Relaxed structures: P-6m2 NbN(10-10) on C2/c SrAl4O7(100)

6 cells of NbN(10-10) on 1 of SrAl4O7(100), with [0001] along [001]; the film is strained by +1.9% and −3.7% in the plane and +0.3% along its normal. The learned potential PET-MAD placed the film on the substrate, for up to three pairs of terminations. DFT then relaxed up to 6 Å on each side of the interface, with the rest of the substrate held and the rest of the film rigid, and the same atoms of each slab alone.

The interface (24 Al, 30 N, 30 Nb, 42 O and 6 Sr atoms), relaxed in r2SCAN+rVV10:
132
Lattice="5.5341 0 0 0 9.0115 0 0 0 44.8" pbc="T T F"
O 3.358 8.813 6.755
Sr 4.38 6.594 7.045
O 5.155 2.238 7.723
O 3.278 4.504 7.716
Al 4.396 0.752 7.854
O 0.365 4.993 7.877
Al 2.046 8.602 8.012
Al 4.732 3.768 8.334
O 2.351 6.946 8.361
Al 1.942 5.258 8.499
O 0.226 8.619 8.47
O 2.951 0.815 8.929
O 4.585 3.908 10.17
O 1.818 4.798 10.211
Al 0.209 8.197 10.357
Al 2.981 0.793 10.659
O 5.219 6.613 10.829
Al 0.226 4.976 11.023
O 4.569 0.251 11.106
Al 3.043 3.896 11.107
O 1.743 8.633 11.076
O 2.549 2.282 11.373
Sr 0.548 1.714 12.596
O 0.548 4.277 12.596
O 3.315 4.734 12.596
Sr 3.315 7.298 12.596
O 2.1 0.35 14.082
Al 3.673 3.968 14.116
Al 0.906 5.043 14.116
O 4.867 8.661 14.082
O 4.215 2.335 14.161
O 1.448 6.676 14.161
Al 3.674 0.784 14.7
Al 0.907 8.228 14.7
O 2.083 4.002 14.974
O 4.85 5.009 14.974
O 3.581 0.504 16.467
O 0.814 8.508 16.467
Al 1.991 3.722 16.741
Al 4.758 5.29 16.741
Al 1.992 0.538 17.325
O 1.449 2.171 17.28
O 4.216 6.841 17.28
Al 4.759 8.474 17.325
O 3.564 4.156 17.359
O 0.797 4.856 17.359
O 5.116 0.229 18.846
Sr 5.116 2.792 18.846
Sr 2.349 6.22 18.846
O 2.349 8.783 18.846
O 3.173 2.196 20.172
O 1.117 4.233 20.343
Al 2.626 0.577 20.351
O 3.94 4.888 20.386
Al 5.423 8.524 20.413
O 0.47 6.893 20.555
Al 2.708 3.712 20.803
Al 5.489 5.327 21.068
O 1.057 0.601 21.233
O 3.819 8.612 21.226
O 2.692 3.809 22.538
O 5.445 4.931 22.971
Al 3.709 8.256 22.983
Al 0.918 0.745 23.056
O 3.259 6.593 23.308
Al 1.222 3.755 23.544
Al 3.664 4.951 23.468
O 5.318 8.514 23.509
O 0.439 2.288 23.606
O 2.404 0.116 23.679
Sr 1.271 7.136 24.679
O 2.361 4.51 24.786
Nb 2.437 4.251 26.794
N 1.04 2.801 27.09
N 3.826 2.799 27.102
N 1.019 5.802 27.067
N 3.824 5.772 27.114
N 1.065 8.738 27.107
N 3.801 8.756 27.166
Nb 2.437 1.248 27.761
Nb 5.2 1.261 27.755
Nb 2.442 7.274 27.849
Nb 5.191 7.286 27.823
Nb 5.204 4.281 27.888
N 1.064 1.282 29.499
N 3.808 1.286 29.506
N 1.061 7.265 29.546
N 0.988 4.273 29.617
N 3.891 4.271 29.622
N 3.811 7.264 29.553
Nb 2.438 2.797 30.354
Nb 5.205 2.782 30.4
Nb 2.437 5.736 30.369
Nb 5.205 5.758 30.414
Nb 2.436 8.787 30.368
Nb 5.204 8.787 30.369
N 1.054 2.773 32.089
N 3.821 2.773 32.089
N 1.054 5.777 32.089
N 3.821 5.777 32.089
N 1.054 8.781 32.089
N 3.821 8.781 32.089
Nb 2.437 1.271 32.938
Nb 5.204 1.271 32.938
Nb 2.437 4.275 32.938
Nb 5.204 4.275 32.938
Nb 2.437 7.278 32.938
Nb 5.204 7.278 32.938
N 1.051 1.276 34.654
N 3.818 1.276 34.654
N 1.051 4.28 34.654
N 3.818 4.28 34.654
N 1.051 7.284 34.654
N 3.818 7.284 34.654
Nb 2.435 2.778 35.509
Nb 5.202 2.778 35.509
Nb 2.435 5.782 35.509
Nb 5.202 5.782 35.509
Nb 2.435 8.786 35.509
Nb 5.202 8.786 35.509
N 1.052 2.779 37.211
N 3.819 2.779 37.211
N 1.052 5.783 37.211
N 3.819 5.783 37.211
N 1.052 8.787 37.211
N 3.819 8.787 37.211
Nb 2.438 1.276 38.046
Nb 5.205 1.276 38.046
Nb 2.438 4.28 38.046
Nb 5.205 4.28 38.046
Nb 2.438 7.284 38.046
Nb 5.205 7.284 38.046

The strained slab of P-6m2 NbN(10-10) alone (30 N and 30 Nb atoms), relaxed in r2SCAN+rVV10:
60
Lattice="5.5341 0 0 0 9.0115 0 0 0 24" pbc="T T F"
N 1.057 2.742 6.563
N 3.824 2.742 6.563
N 1.057 5.745 6.563
N 3.824 5.745 6.563
N 1.057 8.749 6.563
N 3.824 8.749 6.563
Nb 2.441 1.24 7.17
Nb 5.207 1.24 7.169
Nb 2.441 4.244 7.169
Nb 5.207 4.244 7.17
Nb 2.441 7.248 7.17
Nb 5.207 7.248 7.17
N 1.057 1.24 8.93
N 3.824 1.24 8.93
N 1.057 4.244 8.93
N 3.824 4.244 8.93
N 1.057 7.248 8.93
N 3.824 7.248 8.93
Nb 2.441 2.742 9.778
Nb 5.208 2.742 9.778
Nb 2.441 5.746 9.778
Nb 5.208 5.746 9.778
Nb 2.441 8.749 9.778
Nb 5.208 8.749 9.778
N 1.058 2.746 11.5
N 3.825 2.746 11.5
N 1.058 5.749 11.5
N 3.825 5.749 11.5
N 1.058 8.753 11.5
N 3.825 8.753 11.5
Nb 2.441 1.243 12.35
Nb 5.208 1.243 12.35
Nb 2.441 4.247 12.35
Nb 5.208 4.247 12.35
Nb 2.441 7.251 12.35
Nb 5.208 7.251 12.35
N 1.054 1.248 14.065
N 3.821 1.248 14.065
N 1.054 4.252 14.065
N 3.821 4.252 14.065
N 1.054 7.256 14.065
N 3.821 7.256 14.065
Nb 2.439 2.75 14.92
Nb 5.206 2.75 14.92
Nb 2.439 5.754 14.92
Nb 5.206 5.754 14.92
Nb 2.439 8.758 14.92
Nb 5.206 8.758 14.92
N 1.056 2.751 16.622
N 3.823 2.751 16.622
N 1.056 5.755 16.622
N 3.823 5.755 16.622
N 1.056 8.759 16.622
N 3.823 8.759 16.622
Nb 2.442 1.249 17.458
Nb 5.209 1.249 17.458
Nb 2.442 4.253 17.458
Nb 5.209 4.253 17.458
Nb 2.442 7.256 17.458
Nb 5.209 7.256 17.458
